Relaxed point defects in HgTe (Pnnm)

Each is one defect in a periodic cell, named by the atoms that it adds and removes. Nearby atoms may have rearranged, and its site needn't be the most stable one. Unless it was free, the lattice is the bulk crystal's, which may come from another functional.

Hg in place of one Te atom (Hg25Te23, charge -3, atomic moments summing to 0.6 μB), relaxed in r2SCAN+rVV10:
48
Lattice="7.9706 -7.3371 0 7.9706 7.3371 0 0 0 13.5803" pbc="T T T"
Te 7.117 -1.877 0.001
Hg 2.349 0.63 0.072
Hg 7.885 -4.887 0.227
Hg 9.933 -4.103 1.965
Te 3.109 -1.721 2.05
Hg 5.766 -3.176 2.223
Te 12.656 1.576 2.234
Hg 5.981 4.236 2.224
Te 11.279 -1.533 2.262
Te 4.803 1.708 2.327
Hg 9.997 3.082 2.267
Te 8.866 -5.46 4.423
Hg 2.092 -0.652 4.419
Te 7.187 -2.072 4.479
Hg 9.944 -0.617 4.548
Hg 6.015 0.438 4.52
Hg 14.148 0.636 4.468
Te 8.735 1.895 4.506
Te 7.177 5.337 4.545
Te 12.784 1.638 6.747
Hg 10.025 3.056 6.722
Hg 9.814 -4.329 6.809
Hg 6.012 -3.183 6.809
Te 3.212 -1.764 6.786
Te 11.124 -1.826 6.795
Te 4.738 1.61 6.764
Hg 5.943 4.117 6.772
Hg 6.089 0.453 8.968
Hg 14.109 0.592 9.036
Te 8.802 1.859 8.975
Te 7.158 5.307 9.022
Te 7.219 -2.077 9.099
Hg 2.086 -0.635 9.135
Hg 10.043 -0.634 9.118
Te 8.821 -5.468 9.174
Te 4.82 1.641 11.176
Te 12.677 1.666 11.241
Hg 9.977 3.109 11.215
Hg 5.978 4.169 11.335
Hg 5.745 -3.064 11.353
Te 11.17 -1.802 11.375
Te 3.091 -1.714 11.505
Hg 9.879 -4.443 11.759
Hg 9.926 -0.531 13.546
Hg 14.029 0.458 13.454
Te 8.744 1.967 13.533
Te 7.257 5.307 13.55
Hg 5.94 0.649 13.559
